Relaxed crystal structures

CaSn6Te2 (P-3m1), relaxed in PBEsol:
{"group": "P-3m1", "cell": {"a": 4.324, "c": 16.435}, "sites": [["Ca", "1a", 0, 0, 0], ["Te", "2d", "1/3", "2/3", 0.1159], ["Sn", "2d", "2/3", "1/3", 0.2353], ["Sn", "2c", 0, 0, 0.3436], ["Sn", "2d", "1/3", "2/3", 0.4383]]}

LiBi6Te2 (P-3m1), relaxed in PBEsol:
{"group": "P-3m1", "cell": {"a": 4.358, "c": 16.827}, "sites": [["Li", "1a", 0, 0, 0], ["Te", "2d", "1/3", "2/3", 0.0858], ["Bi", "2d", "2/3", "1/3", 0.2041], ["Bi", "2c", 0, 0, 0.3194], ["Bi", "2d", "1/3", "2/3", 0.4426]]}

MgAl6Te2 (P-4m2), relaxed in PBEsol:
{"group": "P-4m2", "cell": {"a": 3.948, "c": 12.807}, "sites": [["Mg", "1a", 0, 0, 0], ["Te", "2g", 0, 0.5, 0.1538], ["Al", "2e", 0, 0, 0.3412], ["Al", "2f", 0.5, 0.5, 0.3279], ["Al", "2g", 0, 0.5, 0.4963]]}

LiSn6Te2 (P-3m1), relaxed in PBEsol:
{"group": "P-3m1", "cell": {"a": 4.205, "c": 16.2}, "sites": [["Li", "1a", 0, 0, 0], ["Te", "2d", "1/3", "2/3", 0.1021], ["Sn", "2d", "2/3", "1/3", 0.2148], ["Sn", "2c", 0, 0, 0.3357], ["Sn", "2d", "1/3", "2/3", 0.4386]]}
